Relaxed structures from a DFT study of Sr on Hf's site next to interstitial H in HfO2 (P21/c)

They can include metastable forms and reference structures, such as a clean host or a free molecule. Learned potentials proposed many of the starting structures, and made any amorphous part.

A periodic cell (HHf47O96Sr, net moment 1 μB), relaxed in HSE06:
145
Lattice="-4.2489 10.3633 -5.2169 4.2489 10.3633 5.2169 11.0918 -5.1816 -5.2374" pbc="T T T"
Hf 7.688 5.392 -8.952
O 6.165 6.575 -7.953
O 6.511 4.012 -7.895
O 6.665 9.051 -7.732
O 8.444 5.987 -7.009
O 3.332 6.067 -7.037
O 8.509 11.24 -7.042
O 8.457 0.573 -6.944
Hf 5.035 4.99 -6.762
Hf 5.068 10.142 -6.737
H 8.029 -0.116 -6.419
Sr 7.382 2.556 -6.349
Hf 2.176 7.572 -6.31
Hf 7.29 7.572 -6.326
O 9.043 8.622 -6.058
O 9.046 -1.736 -6.046
O 9.548 3.408 -5.986
O 3.89 3.451 -6.044
O -1.196 8.625 -6.008
O 3.905 8.631 -6.028
O 10.853 -3.949 -5.351
O 10.873 6.435 -5.351
O 5.723 6.509 -5.362
O 10.878 11.609 -5.392
O 10.88 1.181 -5.31
O 0.617 6.448 -5.322
O 0.621 11.616 -5.321
O 5.723 11.622 -5.323
O 5.641 1.195 -5.241
O 6.076 4.073 -5.065
O 1.107 9.111 -5.118
O 6.225 9.121 -5.127
O 2.926 6.918 -4.412
O 8.039 6.911 -4.432
O -2.164 12.087 -4.395
O 2.915 12.126 -4.391
O 8.041 12.071 -4.432
O 8.111 1.7 -4.229
Hf 4.656 2.799 -4.153
Hf 4.661 7.986 -4.151
Hf -0.446 13.184 -4.155
Hf 9.748 -2.366 -4.14
Hf -0.464 7.988 -4.126
Hf 9.742 7.99 -4.145
Hf 4.651 13.172 -4.137
Hf 9.757 13.175 -4.147
Hf 9.771 2.743 -4.005
Hf 11.97 10.534 -3.773
Hf 6.849 0.243 -3.68
Hf 12.005 0.198 -3.697
Hf 1.782 5.398 -3.712
Hf 6.851 5.418 -3.702
Hf 11.996 5.427 -3.69
Hf 1.79 10.574 -3.72
Hf 6.869 10.577 -3.698
Hf 6.844 15.757 -3.709
O 8.593 4.324 -3.453
O 8.583 -0.884 -3.406
O 3.477 4.327 -3.42
O -1.667 9.487 -3.398
O 3.501 9.519 -3.443
O 8.577 9.476 -3.427
O 8.477 14.626 -3.42
O 3.486 14.704 -3.435
O 10.393 11.618 -2.852
O 10.456 1.31 -2.672
O 5.29 1.35 -2.68
O 0.173 6.499 -2.699
O 5.299 6.523 -2.729
O 10.416 6.514 -2.736
O 0.217 11.724 -2.741
O 5.298 11.699 -2.725
O 5.28 16.893 -2.726
O 5.78 -1.333 -2.511
O 0.737 3.804 -2.507
O 10.9 3.844 -2.485
O 5.789 3.85 -2.49
O 0.693 9.041 -2.528
O 5.788 9.027 -2.509
O 10.921 9.016 -2.519
O 0.69 14.212 -2.505
O 5.764 14.212 -2.504
O 2.495 0.828 -1.794
O 2.483 6.035 -1.802
O 7.61 6.055 -1.8
O 12.737 6.051 -1.835
O 2.487 11.212 -1.802
O 7.607 11.232 -1.814
O 2.488 16.401 -1.785
O 7.574 0.821 -1.736
Hf -0.837 10.286 -1.622
Hf 4.229 -0.217 -1.524
Hf -0.733 4.886 -1.52
Hf 4.226 4.968 -1.538
Hf 9.317 4.966 -1.535
Hf 4.22 10.146 -1.534
Hf 9.352 10.199 -1.533
Hf -0.88 15.33 -1.539
Hf 4.223 15.345 -1.532
Hf 1.359 2.332 -1.073
Hf 6.432 2.38 -1.088
Hf 11.562 2.366 -1.07
Hf 1.313 7.543 -1.09
Hf 11.546 7.539 -1.096
Hf 6.454 7.574 -1.09
Hf 6.435 12.744 -1.097
Hf 1.36 12.753 -1.091
Hf 1.325 17.928 -1.091
O 3.063 3.443 -0.821
O 8.166 3.443 -0.834
O 13.27 3.468 -0.817
O 3.036 8.631 -0.827
O 8.177 8.659 -0.814
O 3.067 13.809 -0.827
O 4.88 6.447 -0.128
O 9.976 6.441 -0.132
O 4.862 11.612 -0.126
O 0.276 3.876 0.109
O 5.358 3.941 0.104
O 10.449 3.929 0.097
O 0.282 9.061 0.141
O 5.351 9.112 0.095
O 10.526 9.103 0.083
O 0.245 14.276 0.101
O 5.356 14.301 0.1
O 0.258 19.456 0.068
O 2.071 6.904 0.799
O 7.181 6.931 0.807
O 12.299 6.884 0.779
O 2.075 12.094 0.804
O 7.141 12.113 0.816
O 2.047 17.279 0.883
Hf 3.787 7.979 1.066
Hf 8.91 8.008 1.064
Hf 3.811 13.158 1.072
Hf 6.017 5.41 1.513
Hf 6.013 10.575 1.508
O 2.634 4.32 1.787
O 2.599 9.487 1.792
O 7.731 9.501 1.799
O 2.672 14.674 1.778
O 4.448 6.517 2.475
O 4.444 11.683 2.494
O 4.92 9.015 2.698
Hf 3.367 10.134 3.681

A periodic cell (HHf47O96Sr, charge +2, net moment 1 μB), relaxed in HSE06:
145
Lattice="-4.2489 10.3633 -5.2169 4.2489 10.3633 5.2169 11.0918 -5.1816 -5.2374" pbc="T T T"
Sr 7.742 5.152 -8.962
O 6.077 6.56 -7.861
O 6.695 9.039 -7.738
O 6.432 3.687 -7.633
O 8.526 11.315 -7.074
O 8.439 0.776 -7.012
O 3.329 6.019 -7.035
O 8.606 6.088 -6.968
Hf 5.084 10.1 -6.772
Hf 5.07 4.971 -6.726
Hf 7.35 2.363 -6.336
Hf 2.231 7.548 -6.346
Hf 7.299 7.513 -6.332
O 9.043 -1.741 -6.056
O 3.88 3.484 -5.985
O 9.035 3.523 -6.035
O 3.922 8.616 -6.042
O 8.996 8.679 -5.994
O -1.331 8.843 -5.804
O 10.88 -3.84 -5.462
O 10.847 1.257 -5.36
O 5.701 11.593 -5.355
O 5.764 1.26 -5.349
O 5.731 6.423 -5.296
O 0.617 6.453 -5.346
O 10.892 6.45 -5.264
O 10.931 11.536 -5.33
O 0.619 11.627 -5.33
O 10.993 14.071 -5.344
O 6.23 3.919 -5.083
O 1.142 9.112 -5.146
O 6.212 9.086 -5.123
H -1.455 11.393 -5.092
O -1.94 12.009 -4.528
O 8.032 12.023 -4.498
O 8.071 1.727 -4.427
O 2.923 6.903 -4.434
O 8.04 6.881 -4.419
O 2.914 12.109 -4.408
Hf 9.763 2.815 -4.151
Hf -0.286 7.92 -4.188
Hf 9.806 -2.427 -4.138
Hf 4.679 2.799 -4.147
Hf 4.655 7.974 -4.139
Hf 9.713 7.974 -4.117
Hf 4.645 13.175 -4.137
Hf -0.339 13.288 -4.105
Hf 9.669 13.091 -4.043
Hf 6.908 0.209 -3.724
Hf 11.991 0.206 -3.721
Hf 1.811 5.377 -3.695
Hf 6.865 5.383 -3.694
Hf 12.004 5.402 -3.676
Hf 11.914 10.449 -3.67
Hf 6.845 10.544 -3.708
Hf 1.765 10.609 -3.696
Hf 6.866 15.749 -3.711
O 8.612 -0.896 -3.443
O 3.484 4.283 -3.388
O 8.606 4.318 -3.418
O 3.441 9.48 -3.42
O 8.563 9.468 -3.387
O 8.53 14.632 -3.416
O 3.476 14.701 -3.412
O -2.196 8.085 -3.346
O 10.402 11.609 -2.754
O 5.323 1.311 -2.735
O 10.415 1.315 -2.748
O 0.246 6.513 -2.727
O 5.307 6.519 -2.716
O 10.423 6.509 -2.705
O 0.189 11.75 -2.689
O 5.295 11.685 -2.749
O 5.293 16.876 -2.729
O 0.431 9.114 -2.592
O 5.802 -1.346 -2.526
O 5.794 3.836 -2.485
O 10.906 3.83 -2.513
O 0.671 3.859 -2.526
O 5.772 9.029 -2.513
O 10.89 9.01 -2.507
O 5.774 14.199 -2.521
O 0.705 14.273 -2.464
O 7.631 11.269 -1.856
O 7.624 0.85 -1.821
O 2.542 0.926 -1.821
O 2.528 6.076 -1.823
O 7.616 6.053 -1.797
O 12.731 6.052 -1.817
O 2.475 11.219 -1.803
O 2.523 16.485 -1.741
Hf 4.258 -0.217 -1.566
Hf -0.91 4.962 -1.52
Hf 4.243 4.986 -1.523
Hf 9.33 4.972 -1.535
Hf 4.215 10.158 -1.54
Hf 9.318 10.156 -1.516
Hf -0.91 15.317 -1.49
Hf 4.24 15.334 -1.546
Hf -0.84 10.265 -1.343
Hf 1.33 2.453 -1.153
Hf 1.262 17.971 -1.152
Hf 11.445 2.307 -1.136
Hf 6.465 2.364 -1.11
Hf 1.321 7.543 -1.086
Hf 6.442 7.563 -1.094
Hf 11.558 7.559 -1.069
Hf 6.452 12.744 -1.103
Hf 1.354 12.765 -1.064
O 8.173 3.444 -0.817
O 3.057 3.536 -0.759
O 13.116 3.626 -0.813
O 3.007 8.665 -0.822
O 8.137 8.672 -0.782
O 3.058 13.829 -0.829
O 9.984 6.432 -0.11
O 4.88 6.459 -0.106
O 4.884 11.637 -0.141
O 0.284 3.921 0.106
O 10.477 3.902 0.086
O 5.41 3.967 0.126
O 0.275 9.113 0.131
O 5.338 9.123 0.083
O 10.475 9.101 0.094
O 0.229 14.22 0.136
O 5.364 14.309 0.089
O 2.079 6.882 0.755
O 7.187 6.921 0.804
O 12.311 6.882 0.788
O 7.22 12.046 0.766
O 2.101 12.087 0.811
O 2.032 17.373 0.905
Hf 3.782 8 1.049
Hf 3.807 13.185 1.049
Hf 8.918 7.979 1.073
Hf 6.032 5.449 1.54
Hf 6.036 10.582 1.49
O 2.605 4.275 1.84
O 2.626 9.495 1.813
O 2.638 14.726 1.753
O 7.706 9.437 1.86
O 4.482 11.714 2.442
O 4.44 6.561 2.495
O 4.964 9.069 2.683
Hf 3.4 10.26 3.633

A periodic cell (HHf47O96Sr, charge -3), relaxed in HSE06:
145
Lattice="-4.2489 10.3633 -5.2169 4.2489 10.3633 5.2169 11.0918 -5.1816 -5.2374" pbc="T T T"
Hf 7.706 5.443 -8.973
O 6.133 6.582 -7.969
O 6.539 4.024 -7.905
O 6.666 9.06 -7.731
O 8.465 0.586 -7.068
O 8.487 6.125 -7.133
O 8.504 11.263 -7.054
O 3.336 6.064 -7.028
Hf 5.055 4.981 -6.76
Hf 5.076 10.153 -6.747
Sr 7.416 2.486 -6.386
Hf 2.157 7.572 -6.285
Hf 7.31 7.558 -6.35
O 9.071 -1.815 -6.076
O 3.884 3.447 -6.046
O -1.192 8.611 -6.009
O 3.9 8.639 -6.03
O 9.017 8.669 -6.025
O 8.917 4.041 -5.558
O 10.851 -3.933 -5.37
O 10.87 6.407 -5.358
O 5.737 6.507 -5.388
O 10.864 11.623 -5.396
O 10.822 1.258 -5.349
O 0.618 6.434 -5.311
O 0.614 11.625 -5.317
O 5.715 11.633 -5.33
O 5.621 1.181 -5.235
O 6.045 4.058 -5.051
O 1.103 9.108 -5.107
O 6.218 9.131 -5.124
O 8.061 6.866 -4.457
O 2.948 6.901 -4.421
O 2.922 12.114 -4.38
O 8.036 12.065 -4.449
O -2.217 12.185 -4.427
O 8.136 1.67 -4.26
Hf 9.754 -2.357 -4.156
Hf 4.669 7.982 -4.16
Hf 9.761 7.967 -4.152
Hf 9.762 13.176 -4.157
Hf 4.662 2.79 -4.142
Hf 9.729 2.877 -4.097
Hf -0.47 13.18 -4.123
Hf 4.643 13.171 -4.111
Hf -0.516 8.004 -4.001
Hf 11.97 0.233 -3.717
Hf 6.871 0.257 -3.707
Hf 1.779 5.385 -3.707
Hf 6.895 5.38 -3.707
Hf 11.98 5.383 -3.738
Hf 11.99 10.545 -3.705
Hf 1.758 10.575 -3.701
Hf 6.884 10.569 -3.699
Hf 6.852 15.768 -3.69
O -1.583 9.698 -3.571
O 3.519 9.522 -3.451
O 8.579 -0.896 -3.407
O 3.476 4.298 -3.407
O 8.557 9.436 -3.409
O 8.478 14.617 -3.413
O 3.481 14.704 -3.402
O 8.477 4.209 -3.173
O 10.326 11.611 -2.868
O 5.332 6.502 -2.754
O 5.299 1.343 -2.677
O 10.444 1.335 -2.692
O 0.26 6.445 -2.73
O 10.406 6.482 -2.74
O 0.222 11.734 -2.726
O 5.317 11.689 -2.723
O 5.28 16.89 -2.709
O 5.775 -1.334 -2.498
O 0.701 3.808 -2.523
O 5.782 3.839 -2.466
O 10.889 3.861 -2.501
O 5.794 9.014 -2.505
O 10.887 8.976 -2.528
O 0.824 9.075 -2.534
O 0.675 14.227 -2.488
O 5.762 14.208 -2.492
H -1.156 8.082 -2.062
O 2.487 0.852 -1.786
O 12.72 6.025 -1.841
O 2.526 6.057 -1.813
O 7.635 6.101 -1.789
O 2.518 11.224 -1.803
O 7.617 11.222 -1.815
O 2.48 16.391 -1.77
O 7.59 0.847 -1.749
Hf -0.888 4.946 -1.554
Hf -0.93 10.062 -1.568
Hf 4.214 -0.229 -1.496
Hf 4.226 4.969 -1.538
Hf 9.32 4.962 -1.479
Hf 4.216 10.133 -1.542
Hf 9.378 10.185 -1.53
Hf -0.888 15.337 -1.523
Hf 4.212 15.332 -1.503
Hf 1.335 2.386 -1.096
Hf 6.433 2.378 -1.068
Hf 11.543 2.365 -1.095
Hf 11.56 7.543 -1.106
Hf 1.286 7.56 -1.103
Hf 6.464 7.574 -1.088
Hf 1.316 12.716 -1.096
Hf 6.443 12.73 -1.097
Hf 1.333 17.935 -1.08
O 3.062 3.46 -0.821
O 13.254 3.472 -0.82
O 3.064 8.617 -0.829
O 8.166 8.679 -0.782
O 3.062 13.783 -0.841
O 8.126 3.485 -0.722
O 4.899 6.444 -0.132
O 9.981 6.456 -0.1
O 4.872 11.597 -0.13
O 0.242 3.934 0.11
O 5.346 3.937 0.132
O 10.455 3.929 0.112
O 0.321 9.055 0.11
O 5.36 9.108 0.106
O 10.517 9.087 0.096
O 0.239 14.262 0.109
O 5.359 14.281 0.095
O 0.245 19.468 0.055
O 2.079 6.883 0.776
O 7.188 6.924 0.822
O 12.302 6.878 0.784
O 2.077 12.064 0.797
O 7.142 12.102 0.814
O 2.015 17.315 0.872
Hf 3.786 7.976 1.057
Hf 8.918 8.015 1.082
Hf 3.805 13.143 1.059
Hf 6.013 5.405 1.525
Hf 6.01 10.572 1.52
O 2.672 14.66 1.709
O 2.615 4.334 1.804
O 2.616 9.475 1.792
O 7.724 9.499 1.821
O 4.45 6.521 2.469
O 4.436 11.673 2.483
O 4.926 9.017 2.699
Hf 3.356 10.137 3.674

A periodic cell (HHf47O96Sr, charge +1), relaxed in HSE06:
145
Lattice="-4.2489 10.3633 -5.2169 4.2489 10.3633 5.2169 11.0918 -5.1816 -5.2374" pbc="T T T"
Sr 7.754 5.183 -8.919
O 6.071 6.573 -7.846
O 6.687 9.043 -7.737
O 6.427 3.694 -7.647
O 8.5 11.264 -7.074
O 8.433 0.785 -7.017
O 3.321 6.016 -7.033
O 8.611 6.106 -6.927
Hf 5.099 10.134 -6.77
Hf 5.066 4.965 -6.74
Hf 7.336 2.374 -6.356
Hf 2.238 7.554 -6.352
Hf 7.288 7.527 -6.319
O 9.031 -1.729 -6.054
O 3.872 3.479 -5.994
O 9.029 3.53 -6.041
O 3.927 8.627 -6.049
O 8.997 8.676 -5.994
O -1.28 8.803 -5.84
O 10.844 -3.856 -5.448
O 5.755 1.272 -5.361
O 10.839 1.258 -5.366
O 0.625 6.448 -5.35
O 5.721 6.426 -5.295
O 10.891 6.453 -5.258
O 10.932 11.542 -5.348
O 0.614 11.626 -5.337
O 5.704 11.612 -5.348
O 6.22 3.924 -5.091
O 1.157 9.118 -5.145
O 6.21 9.098 -5.121
H -1.478 11.4 -5.128
O -1.945 12.009 -4.54
O 8.025 12.03 -4.468
O 8.061 1.736 -4.435
O 2.918 6.912 -4.433
O 8.021 6.9 -4.399
O 2.905 12.11 -4.412
Hf 4.67 2.799 -4.154
Hf -0.274 7.92 -4.194
Hf 9.688 13.139 -4.151
Hf 9.797 -2.428 -4.137
Hf 9.756 2.821 -4.146
Hf 4.652 7.981 -4.141
Hf 9.708 7.981 -4.117
Hf 4.646 13.172 -4.147
Hf -0.348 13.287 -4.117
Hf 6.911 0.215 -3.732
Hf 11.978 0.207 -3.716
Hf 1.805 5.376 -3.699
Hf 6.851 5.388 -3.695
Hf 12.002 5.408 -3.66
Hf 11.904 10.465 -3.676
Hf 1.76 10.613 -3.698
Hf 6.841 10.564 -3.712
Hf 6.861 15.75 -3.72
O 8.616 -0.877 -3.446
O 3.484 4.295 -3.4
O 8.586 4.322 -3.423
O 3.437 9.485 -3.419
O 8.56 9.479 -3.394
O 3.473 14.7 -3.415
O 8.544 14.666 -3.441
O -2.168 8.091 -3.342
O 10.419 1.333 -2.755
O 10.397 11.62 -2.777
O 5.32 1.314 -2.745
O 0.246 6.511 -2.731
O 5.295 6.523 -2.717
O 10.407 6.519 -2.706
O 0.179 11.747 -2.693
O 5.281 11.689 -2.742
O 5.288 16.881 -2.734
O 0.436 9.113 -2.59
O 5.803 -1.344 -2.533
O 5.781 3.836 -2.491
O 0.664 3.86 -2.522
O 10.88 3.852 -2.522
O 5.762 9.029 -2.512
O 10.887 9.015 -2.514
O 5.774 14.198 -2.52
O 0.702 14.266 -2.472
O 2.532 0.909 -1.807
O 7.619 0.856 -1.824
O 2.521 6.077 -1.823
O 7.599 6.05 -1.794
O 12.724 6.063 -1.816
O 2.468 11.219 -1.802
O 7.606 11.252 -1.835
O 2.52 16.469 -1.741
Hf 4.26 -0.219 -1.575
Hf -0.92 4.964 -1.522
Hf 4.23 4.981 -1.523
Hf 9.32 4.974 -1.535
Hf 4.21 10.157 -1.537
Hf 9.315 10.17 -1.53
Hf -0.917 15.321 -1.501
Hf 4.235 15.332 -1.549
Hf -0.837 10.266 -1.336
Hf 1.286 2.426 -1.153
Hf 6.457 2.367 -1.116
Hf 11.521 2.373 -1.119
Hf 1.313 7.543 -1.085
Hf 6.436 7.566 -1.095
Hf 11.555 7.56 -1.077
Hf 6.441 12.742 -1.098
Hf 1.35 12.769 -1.063
Hf 1.266 17.987 -1.145
O 8.152 3.449 -0.823
O 3.046 3.524 -0.777
O 13.148 3.51 -0.814
O 3 8.665 -0.821
O 8.139 8.667 -0.795
O 3.058 13.823 -0.829
O 9.976 6.444 -0.117
O 4.873 6.458 -0.108
O 4.871 11.634 -0.134
O 0.079 19.289 -0.047
O 0.272 3.914 0.106
O 10.435 3.923 0.093
O 5.4 3.968 0.12
O 0.27 9.114 0.132
O 5.33 9.124 0.087
O 10.467 9.116 0.088
O 0.226 14.227 0.132
O 5.357 14.305 0.094
O 2.07 6.881 0.756
O 7.179 6.928 0.806
O 12.289 6.905 0.796
O 2.093 12.091 0.81
O 7.2 12.057 0.781
O 2.041 17.378 0.91
Hf 3.775 7.997 1.055
Hf 8.914 7.987 1.065
Hf 3.799 13.177 1.064
Hf 6.029 5.449 1.542
Hf 6.01 10.587 1.505
O 2.602 4.27 1.827
O 7.701 9.448 1.848
O 2.609 9.484 1.82
O 2.63 14.726 1.755
O 4.437 6.554 2.49
O 4.47 11.711 2.455
O 4.938 9.057 2.679
Hf 3.336 10.142 3.705

A periodic cell (HHf47O96Sr, net moment 1 μB), relaxed in HSE06:
145
Lattice="-4.2489 10.3633 -5.2169 4.2489 10.3633 5.2169 11.0918 -5.1816 -5.2374" pbc="T T T"
Sr 7.673 5.26 -8.895
O 6.021 6.603 -7.82
O 6.688 9.051 -7.736
O 6.429 3.681 -7.649
O 8.487 0.892 -7.068
O 8.497 11.257 -7.074
O 3.306 6.008 -7.02
O 8.61 6.16 -6.898
Hf 5.094 10.117 -6.758
Hf 5.05 4.967 -6.736
Hf 7.231 2.325 -6.341
Hf 2.207 7.547 -6.323
Hf 7.299 7.536 -6.302
O 8.948 3.518 -6.06
O 8.993 -1.682 -6.014
O 3.873 3.465 -5.994
O 3.913 8.623 -6.037
O 8.997 8.701 -5.983
O -1.317 8.827 -5.817
O 10.816 -3.829 -5.47
O 10.846 1.265 -5.357
O 5.711 11.603 -5.354
O 10.848 11.568 -5.35
O 5.726 1.241 -5.35
O 0.627 6.436 -5.34
O 5.73 6.409 -5.286
O 10.901 6.466 -5.301
O 0.621 11.612 -5.344
O 6.208 3.903 -5.09
O 1.102 9.087 -5.133
O 6.204 9.096 -5.117
H -1.508 11.339 -5.066
O -1.959 12.015 -4.545
O 8.018 12.041 -4.459
O 8.057 1.714 -4.445
O 2.933 6.9 -4.426
O 8.021 6.924 -4.375
O 2.92 12.092 -4.433
Hf 9.698 13.137 -4.157
Hf 4.646 13.16 -4.153
Hf 9.781 -2.412 -4.136
Hf 4.647 2.797 -4.137
Hf 9.783 2.772 -4.133
Hf -0.416 7.911 -4.128
Hf 4.661 7.97 -4.139
Hf 9.749 7.988 -4.137
Hf -0.339 13.267 -4.132
Hf 6.897 0.2 -3.716
Hf 11.995 0.203 -3.718
Hf 1.78 5.389 -3.706
Hf 6.867 5.383 -3.706
Hf 11.992 5.405 -3.699
Hf 1.779 10.56 -3.705
Hf 6.851 10.559 -3.71
Hf 11.987 10.555 -3.732
Hf 6.862 15.749 -3.721
O 8.598 4.3 -3.471
O 8.601 -0.887 -3.424
O 3.47 4.294 -3.404
O 3.494 9.496 -3.434
O 8.565 9.475 -3.404
O 3.475 14.669 -3.423
O 8.549 14.675 -3.437
O -1.704 9.012 -2.95
O 10.414 1.323 -2.753
O 10.408 11.611 -2.767
O 5.316 1.309 -2.741
O 0.213 6.494 -2.717
O 5.303 6.514 -2.715
O 10.408 6.495 -2.733
O 0.19 11.695 -2.73
O 5.3 11.689 -2.744
O 5.294 16.88 -2.742
O 5.799 -1.347 -2.518
O 5.778 3.833 -2.499
O 10.884 3.831 -2.532
O 0.672 3.862 -2.515
O 5.783 9.021 -2.506
O 10.891 9 -2.518
O 0.747 9.052 -2.521
O 0.703 14.232 -2.492
O 5.775 14.196 -2.515
O 2.56 16.489 -1.854
O 7.621 0.85 -1.825
O 2.533 0.907 -1.812
O 7.606 6.024 -1.809
O 2.523 6.077 -1.834
O 12.731 6.075 -1.849
O 2.514 11.247 -1.829
O 7.616 11.241 -1.835
Hf 4.248 -0.237 -1.553
Hf 9.331 4.964 -1.551
Hf 9.322 10.131 -1.553
Hf -0.919 4.963 -1.518
Hf 4.229 4.977 -1.531
Hf 4.225 10.15 -1.536
Hf -0.836 10.222 -1.466
Hf -0.905 15.317 -1.509
Hf 4.232 15.333 -1.549
Hf 1.289 2.418 -1.159
Hf 6.458 2.359 -1.116
Hf 11.528 2.365 -1.115
Hf 1.342 7.559 -1.099
Hf 6.441 7.55 -1.104
Hf 11.558 7.556 -1.098
Hf 1.353 12.749 -1.074
Hf 6.441 12.73 -1.1
Hf 1.296 17.928 -1.068
O 8.163 3.438 -0.845
O 3.047 3.522 -0.781
O 13.142 3.518 -0.81
O 8.145 8.647 -0.805
O 3.041 8.66 -0.8
O 3.041 13.855 -0.803
O 4.876 6.446 -0.109
O 9.981 6.435 -0.137
O 4.879 11.617 -0.138
O 0.083 19.301 -0.029
O 0.269 3.916 0.106
O 5.403 3.95 0.103
O 10.437 3.92 0.089
O 0.21 9.109 0.104
O 5.359 9.105 0.095
O 10.463 9.104 0.095
O 0.255 14.263 0.111
O 5.359 14.288 0.101
O 2.118 17.171 0.731
O 2.082 6.884 0.777
O 7.203 6.898 0.764
O 12.288 6.897 0.787
O 7.196 12.045 0.785
O 2.114 12.054 0.78
Hf 3.794 7.989 1.08
Hf 8.915 7.977 1.062
Hf 3.799 13.171 1.067
Hf 6.04 5.443 1.527
Hf 6.009 10.564 1.514
O 2.606 4.255 1.82
O 2.597 9.469 1.817
O 2.605 14.635 1.83
O 7.701 9.426 1.857
O 4.447 6.524 2.5
O 4.474 11.703 2.45
O 4.933 9.043 2.69
Hf 3.34 10.129 3.697

A periodic cell (HHf47O96Sr, charge +1), relaxed in HSE06:
145
Lattice="-4.2489 10.3633 -5.2169 4.2489 10.3633 5.2169 11.0918 -5.1816 -5.2374" pbc="T T T"
Hf 7.633 5.392 -8.975
O 6.147 6.576 -7.964
O 6.497 4.012 -7.894
O 6.657 9.051 -7.728
O 8.518 11.244 -7.052
O 8.476 0.605 -6.955
O 8.392 5.981 -7.019
O 3.327 6.069 -7.035
Hf 5.027 4.983 -6.76
Hf 5.058 10.13 -6.718
H 8.02 -0.037 -6.397
Sr 7.537 2.652 -6.384
Hf 2.17 7.569 -6.313
Hf 7.264 7.586 -6.321
O 9.046 8.601 -6.073
O 9.036 -1.721 -6.038
O 3.887 3.456 -6.041
O 3.894 8.63 -6.018
O -1.218 8.655 -5.978
O 9.976 3.646 -5.742
O 10.844 -3.949 -5.36
O 10.899 6.376 -5.372
O 5.713 6.505 -5.36
O 10.879 11.601 -5.393
O 5.685 1.218 -5.267
O 10.848 1.182 -5.306
O 0.611 6.448 -5.323
O 0.631 11.617 -5.337
O 5.724 11.612 -5.303
O 6.111 4.065 -5.09
O 1.102 9.108 -5.115
O 6.223 9.109 -5.121
O 2.918 6.917 -4.408
O 8.043 6.897 -4.444
O -2.139 12.04 -4.397
O 2.925 12.12 -4.406
O 8.049 12.061 -4.424
O 8.111 1.691 -4.266
Hf 4.679 2.79 -4.179
Hf -0.444 13.213 -4.193
Hf 9.733 -2.357 -4.139
Hf -0.463 7.976 -4.131
Hf 4.657 7.972 -4.145
Hf 9.73 7.994 -4.149
Hf 4.654 13.172 -4.13
Hf 9.756 13.168 -4.136
Hf 9.733 2.677 -3.87
Hf 11.97 10.529 -3.774
Hf 6.837 0.235 -3.689
Hf 12.005 0.188 -3.698
Hf 1.792 5.378 -3.727
Hf 6.853 5.413 -3.705
Hf 11.996 5.462 -3.665
Hf 1.82 10.569 -3.738
Hf 6.862 10.571 -3.688
Hf 6.844 15.759 -3.705
O 8.578 -0.879 -3.399
O 3.492 4.322 -3.434
O 8.579 4.295 -3.433
O 3.506 9.513 -3.441
O 8.583 9.478 -3.435
O 8.472 14.622 -3.417
O 3.479 14.7 -3.433
O -1.765 9.383 -3.313
O 10.424 11.638 -2.839
O 0.248 11.773 -2.786
O 5.293 1.343 -2.696
O 0.179 6.496 -2.702
O 5.301 6.516 -2.731
O 10.41 6.522 -2.739
O 5.296 11.697 -2.714
O 5.276 16.895 -2.727
O 10.46 1.279 -2.623
O 5.779 -1.33 -2.512
O 0.742 3.798 -2.507
O 5.799 3.843 -2.506
O 10.896 3.843 -2.454
O 5.785 9.026 -2.506
O 10.922 9.026 -2.517
O 0.666 9.07 -2.522
O 0.691 14.225 -2.511
O 5.76 14.213 -2.5
O 2.497 0.835 -1.808
O 7.59 0.84 -1.758
O 2.495 6.018 -1.816
O 7.611 6.059 -1.806
O 12.739 6.075 -1.848
Hf -0.863 10.443 -1.788
O 2.487 11.22 -1.814
O 7.615 11.239 -1.821
O 2.494 16.419 -1.8
Hf 4.247 4.962 -1.555
Hf 4.226 -0.215 -1.528
Hf -0.736 4.872 -1.517
Hf 9.313 4.973 -1.517
Hf 4.219 10.15 -1.529
Hf 9.365 10.221 -1.535
Hf -0.879 15.327 -1.542
Hf 4.223 15.35 -1.539
Hf 1.357 2.322 -1.077
Hf 6.438 2.377 -1.099
Hf 1.34 7.496 -1.125
Hf 6.461 7.58 -1.091
Hf 11.536 7.557 -1.091
Hf 6.435 12.742 -1.097
Hf 1.381 12.769 -1.087
Hf 1.321 17.924 -1.092
Hf 11.573 2.362 -1.041
O 3.056 3.448 -0.831
O 8.173 3.441 -0.834
O 13.263 3.474 -0.807
O 3.006 8.642 -0.83
O 8.177 8.674 -0.814
O 3.067 13.821 -0.818
O 9.975 6.447 -0.131
O 4.873 6.451 -0.134
O 4.861 11.614 -0.122
O 0.281 3.867 0.113
O 5.364 3.947 0.085
O 10.446 3.929 0.111
O 5.333 9.11 0.094
O 10.52 9.108 0.085
O 0.24 14.26 0.1
O 5.358 14.297 0.098
O 0.245 19.454 0.064
O 0.177 8.926 0.167
O 2.058 6.892 0.772
O 7.182 6.93 0.797
O 12.295 6.886 0.773
O 2.077 12.098 0.806
O 7.157 12.098 0.803
O 2.059 17.254 0.863
Hf 3.78 7.973 1.06
Hf 8.904 8.009 1.061
Hf 3.819 13.16 1.079
Hf 6.017 5.416 1.509
Hf 6.014 10.576 1.504
O 2.627 4.314 1.78
O 2.55 9.464 1.785
O 7.719 9.487 1.808
O 2.67 14.664 1.79
O 4.44 6.517 2.47
O 4.44 11.677 2.492
O 4.897 9.015 2.692
Hf 3.359 10.127 3.672
